Relaxed surfaces of ThZnTeO6 (P312)

Miller indices refer to the conventional cell with roughly a = 5.2 Å, c = 4.9 Å. A slab's termination, or an adsorbate's site, needn't be the most stable one. Unless it was free, the lattice is the bulk crystal's, which may come from another functional.

A (11-20) slab (24 O, 4 Te, 4 Th and 4 Zn atoms), relaxed in r2SCAN+rVV10:
36
Lattice="4.984 0 0 0 9.0367 0 0 0 25.5029" pbc="T T F"
O 1.127 3.09 7.853
O 1.81 8.968 7.885
O 1.406 6.277 8.052
Zn 2.092 1.673 8.629
Th 0.084 4.514 8.858
Te 2.393 7.585 8.964
O 3.55 6.174 9.562
O 3.454 2.897 9.719
O 3.688 8.779 9.712
O 1.368 7.482 10.537
O 1.324 1.626 10.572
O 1.339 4.42 10.775
Te 2.463 2.958 11.357
Zn 2.535 5.995 11.473
Th 4.943 9.032 11.571
O 3.591 4.355 12.062
O 3.554 1.666 12.257
O 3.595 7.389 12.532
O 1.389 2.871 12.971
O 1.43 6.184 13.246
O 1.393 8.874 13.441
Th 0.041 4.514 13.931
Zn 2.449 1.477 14.03
Te 2.521 7.476 14.146
O 3.645 8.938 14.728
O 3.66 6.144 14.931
O 3.616 2.964 14.966
O 1.296 4.261 15.791
O 1.53 7.415 15.784
O 1.434 1.656 15.941
Te 2.591 3.066 16.539
Th 4.9 9.033 16.645
Zn 2.892 6.191 16.874
O 3.578 1.759 17.451
O 3.174 4.449 17.618
O 3.857 7.608 17.649

A (11-22) slab (36 O, 6 Te, 6 Th and 6 Zn atoms), relaxed in r2SCAN+rVV10 with the first 18 atoms held:
54
Lattice="7.2153 0 0 0 9.0367 0 0 0 25.1969" pbc="T T F"
O 2.316 0.108 11.414
O 2.241 2.845 11.486
O 2.106 6.085 11.615
Th 0 0 11.697
Te 3.608 1.506 11.697
Zn 3.608 7.531 11.697
O 5.109 6.085 11.78
O 4.975 2.845 11.909
O 4.899 0.108 11.981
O 0.43 4.626 13.216
O 0.354 7.363 13.288
O 0.22 1.566 13.416
Zn 1.721 3.012 13.499
Th 5.329 4.518 13.499
Te 1.721 6.024 13.499
O 3.223 1.566 13.582
O 3.088 7.363 13.711
O 3.013 4.626 13.783
O 6.818 8.875 7.385
O 2.146 0.481 7.833
O 5.829 2.042 7.911
O 1.254 3.064 7.916
O 5.581 6.616 8.002
Zn 0.295 7.176 8.017
Te 0.459 1.417 8.056
Th 4.355 9.018 8.204
O 1.728 6.123 8.348
O 4.156 4.687 9.527
Zn 5.42 3.075 9.661
O 4.086 1.518 9.804
Th 1.83 4.602 9.773
Te 5.419 6.094 9.846
O 4.05 7.51 9.772
O 0.145 1.362 9.883
O 6.676 4.641 9.931
O 6.793 7.427 10.116
O 5.751 2.909 15.081
O 5.868 0.123 15.266
O 5.184 5.88 15.314
Th 3.499 0.084 15.423
Te 7.125 1.576 15.351
O 1.279 2.992 15.424
O 1.243 6.037 15.393
Zn 7.125 7.594 15.536
O 1.173 0.169 15.67
O 3.601 1.605 16.849
Th 0.974 4.5 16.993
Te 4.87 5.936 17.14
O 6.963 2.098 17.195
Zn 5.034 2.658 17.18
O 6.715 6.56 17.286
O 4.075 7.583 17.281
O 3.183 4.999 17.364
O 5.726 4.356 17.812

A (2-1-12) slab (36 O, 6 Te, 6 Th and 6 Zn atoms), relaxed in r2SCAN+rVV10:
54
Lattice="7.2153 0 0 0 9.0367 0 0 0 25.6273" pbc="T T F"
O 5.475 1.884 7.841
O 5.697 3.324 7.95
O 5.734 7.751 7.965
Te 3.789 7.636 8.161
Zn 3.698 1.722 8.522
O 1.744 1.836 8.568
Th 7.168 0.262 8.676
O 1.647 7.83 8.662
O 1.078 4.533 9.029
O 3.803 6.187 9.363
O 3.978 9.018 9.486
O 3.572 3.228 9.785
Th 5.556 4.454 9.894
Zn 1.621 6.216 9.869
Te 1.674 3.109 10.093
O 7.02 2.597 10.321
O 6.854 6.229 10.598
O 6.782 8.887 10.822
O 1.955 1.594 11.311
O 1.807 4.322 11.551
O 1.728 7.404 11.647
Th 3.466 8.959 11.861
Zn 0.01 1.4 12.048
Te 7.056 7.439 12.059
O 4.984 4.296 12.23
O 5.03 1.559 12.265
O 5.128 7.384 12.269
O 7.086 2.866 13.358
O 7.185 6.078 13.362
O 0.015 8.815 13.397
Te 5.158 2.921 13.569
Zn 4.989 5.919 13.579
Th 1.533 4.441 13.766
O 3.271 2.886 13.98
O 3.192 8.841 14.076
O 3.044 6.112 14.316
O 5.433 4.369 14.805
O 5.361 1.71 15.03
O 5.195 7.115 15.307
Te 3.325 7.628 15.534
Th 6.658 8.972 15.733
Zn 3.378 1.697 15.758
O 1.427 7.746 15.842
O 1.021 4.5 16.142
O 1.196 1.669 16.264
O 3.921 0.015 16.598
O 3.352 3.311 16.966
Th 5.047 4.78 16.952
Zn 1.301 6.24 17.106
O 3.256 6.354 17.059
Te 1.21 3.118 17.466
O 6.48 3.233 17.663
O 6.517 7.842 17.678
O 6.739 6.403 17.786

A (11-20) slab (36 O, 6 Te, 6 Th and 6 Zn atoms), relaxed in r2SCAN+rVV10 with the first 22 atoms held:
54
Lattice="4.984 0 0 0 9.0367 0 0 0 30.7203" pbc="T T F"
O 3.589 1.674 12.289
O 3.589 7.47 12.476
O 1.395 2.952 13.027
O 1.395 6.192 13.214
O 1.395 8.929 13.318
Zn 2.492 1.506 14.056
Th 0 4.518 14.056
Te 2.492 7.531 14.056
O 3.589 8.929 14.794
O 3.589 6.192 14.898
O 3.589 2.952 15.084
O 1.395 7.47 15.636
O 1.395 1.674 15.822
O 1.395 4.411 15.926
Th 0 0 16.664
Te 2.492 3.012 16.664
Zn 2.492 6.024 16.664
O 3.589 4.411 17.402
O 3.589 1.674 17.507
O 3.589 7.47 17.693
O 1.395 2.952 18.245
O 1.395 6.192 18.431
O 1.207 3.082 7.912
O 1.729 8.971 7.898
O 1.453 6.244 8.013
Zn 2.166 1.648 8.684
Th 0.117 4.504 8.866
Te 2.401 7.582 8.92
O 3.594 6.214 9.554
O 3.679 8.839 9.603
O 3.526 2.903 9.797
O 1.383 7.484 10.494
O 1.368 1.665 10.615
O 1.403 4.441 10.757
Te 2.497 2.995 11.417
Th 4.949 0.03 11.473
Zn 2.544 6.011 11.46
O 3.623 4.393 12.137
O 1.361 8.912 18.584
Th 0.035 4.549 19.247
Zn 2.44 1.493 19.26
Te 2.487 7.513 19.303
O 3.581 8.959 19.964
O 3.616 6.184 20.105
O 3.601 2.965 20.226
O 1.458 7.421 20.924
O 1.305 4.321 21.117
O 1.39 1.696 21.167
Te 2.583 3.064 21.801
Th 4.867 9.023 21.854
Zn 2.818 6.166 22.037
O 3.531 1.726 22.707
O 3.255 4.452 22.822
O 3.777 7.601 22.808
